Relaxed structures: Ta4Au

In Ta4Au, a fraction x of the Ta atoms was replaced by Nb. Every composition used one cell of 10 atoms with 8 of these sites, and the atoms and the lattice relaxed.

Ta4Au (Fmmm), relaxed in BEEF-vdW (VASP):
{"group": "Fmmm", "cell": {"a": 3.449, "b": 4.614, "c": 22.942}, "sites": [["Au", "4a", 0, 0, 0], ["Ta", "8i", 0, 0, 0.1992], ["Ta", "8i", 0, 0, 0.399]]}

Ta5Nb3Au2 (Amm2), relaxed in PBEsol (our DFT code):
{"group": "Amm2", "cell": {"a": 3.435, "b": 4.419, "c": 22.925}, "sites": [["Au", "2a", 0, 0, 0.9987], ["Au", "2b", 0.5, 0, 0.5013], ["Nb", "2a", 0, 0, 0.4014], ["Nb", "2a", 0, 0, 0.8008], ["Nb", "2b", 0.5, 0, 0.0989], ["Ta", "2a", 0, 0, 0.1982], ["Ta", "2a", 0, 0, 0.5997], ["Ta", "2b", 0.5, 0, 0.3011], ["Ta", "2b", 0.5, 0, 0.6995], ["Ta", "2b", 0.5, 0, 0.9003]]}

Ta5Nb3Au2 (Amm2), relaxed in BEEF-vdW (VASP):
{"group": "Amm2", "cell": {"a": 3.465, "b": 4.558, "c": 23.076}, "sites": [["Au", "2a", 0, 0, 0.9983], ["Au", "2b", 0.5, 0, 0.5017], ["Nb", "2a", 0, 0, 0.4], ["Nb", "2a", 0, 0, 0.8005], ["Nb", "2b", 0.5, 0, 0.1003], ["Ta", "2a", 0, 0, 0.1982], ["Ta", "2a", 0, 0, 0.6017], ["Ta", "2b", 0.5, 0, 0.3011], ["Ta", "2b", 0.5, 0, 0.7], ["Ta", "2b", 0.5, 0, 0.8982]]}

Ta5Nb3Au2 (Amm2), relaxed in HSE06 (our DFT code):
{"group": "Amm2", "cell": {"a": 3.465, "b": 4.458, "c": 23.001}, "sites": [["Au", "2a", 0, 0, 0.9987], ["Au", "2b", 0.5, 0, 0.5013], ["Nb", "2a", 0, 0, 0.4009], ["Nb", "2a", 0, 0, 0.8012], ["Nb", "2b", 0.5, 0, 0.0994], ["Ta", "2a", 0, 0, 0.1972], ["Ta", "2a", 0, 0, 0.6004], ["Ta", "2b", 0.5, 0, 0.3018], ["Ta", "2b", 0.5, 0, 0.6996], ["Ta", "2b", 0.5, 0, 0.8994]]}

Ta3Nb5Au2 (Amm2), relaxed in PBEsol (our DFT code):
{"group": "Amm2", "cell": {"a": 3.423, "b": 4.401, "c": 23.061}, "sites": [["Au", "2a", 0, 0, 0.9997], ["Au", "2b", 0.5, 0, 0.5009], ["Nb", "2a", 0, 0, 0.4007], ["Nb", "2b", 0.5, 0, 0.0988], ["Nb", "2b", 0.5, 0, 0.3009], ["Nb", "2b", 0.5, 0, 0.6989], ["Nb", "2b", 0.5, 0, 0.901], ["Ta", "2a", 0, 0, 0.199], ["Ta", "2a", 0, 0, 0.5995], ["Ta", "2a", 0, 0, 0.8005]]}

Ta3Nb5Au2 (Amm2), relaxed in BEEF-vdW (VASP):
{"group": "Amm2", "cell": {"a": 3.47, "b": 4.503, "c": 23.259}, "sites": [["Au", "2a", 0, 0, 0.9996], ["Au", "2b", 0.5, 0, 0.501], ["Nb", "2a", 0, 0, 0.3994], ["Nb", "2b", 0.5, 0, 0.0999], ["Nb", "2b", 0.5, 0, 0.301], ["Nb", "2b", 0.5, 0, 0.6989], ["Nb", "2b", 0.5, 0, 0.8997], ["Ta", "2a", 0, 0, 0.199], ["Ta", "2a", 0, 0, 0.601], ["Ta", "2a", 0, 0, 0.8004]]}

Ta3Nb5Au2 (Amm2), relaxed in HSE06 (our DFT code):
{"group": "Amm2", "cell": {"a": 3.47, "b": 4.418, "c": 23.117}, "sites": [["Au", "2a", 0, 0, 0.9997], ["Au", "2b", 0.5, 0, 0.5007], ["Nb", "2a", 0, 0, 0.4002], ["Nb", "2b", 0.5, 0, 0.0991], ["Nb", "2b", 0.5, 0, 0.302], ["Nb", "2b", 0.5, 0, 0.6981], ["Nb", "2b", 0.5, 0, 0.9007], ["Ta", "2a", 0, 0, 0.1984], ["Ta", "2a", 0, 0, 0.6], ["Ta", "2a", 0, 0, 0.801]]}

TaNb3Au (Cmmm), relaxed in PBEsol (our DFT code):
{"group": "Cmmm", "cell": {"a": 4.396, "b": 23.147, "c": 3.41}, "sites": [["Au", "2a", 0, 0, 0], ["Au", "2c", 0, 0.5, 0.5], ["Nb", "4i", 0, 0.4006, 0], ["Nb", "4j", 0, 0.099, 0.5], ["Nb", "4j", 0, 0.3011, 0.5], ["Ta", "4i", 0, 0.1998, 0]]}

TaNb3Au (Cmmm), relaxed in BEEF-vdW (VASP):
{"group": "Cmmm", "cell": {"a": 4.493, "b": 23.353, "c": 3.46}, "sites": [["Au", "2a", 0, 0, 0], ["Au", "2c", 0, 0.5, 0.5], ["Nb", "4i", 0, 0.3993, 0], ["Nb", "4j", 0, 0.1003, 0.5], ["Nb", "4j", 0, 0.3011, 0.5], ["Ta", "4i", 0, 0.1999, 0]]}

TaNb3Au (Cmmm), relaxed in HSE06 (our DFT code):
{"group": "Cmmm", "cell": {"a": 4.415, "b": 23.165, "c": 3.46}, "sites": [["Au", "2a", 0, 0, 0], ["Au", "2c", 0, 0.5, 0.5], ["Nb", "4i", 0, 0.4, 0], ["Nb", "4j", 0, 0.0996, 0.5], ["Nb", "4j", 0, 0.3022, 0.5], ["Ta", "4i", 0, 0.1994, 0]]}

Nb4Au (Fmmm), relaxed in BEEF-vdW (VASP):
{"group": "Fmmm", "cell": {"a": 3.442, "b": 4.476, "c": 23.503}, "sites": [["Au", "4a", 0, 0, 0], ["Nb", "8i", 0, 0, 0.1993], ["Nb", "8i", 0, 0, 0.3998]]}

Nb4Au (Fmmm), relaxed in HSE06 (our DFT code):
{"group": "Fmmm", "cell": {"a": 3.437, "b": 4.372, "c": 23.424}, "sites": [["Au", "4a", 0, 0, 0], ["Nb", "8i", 0, 0, 0.199], ["Nb", "8i", 0, 0, 0.4007]]}
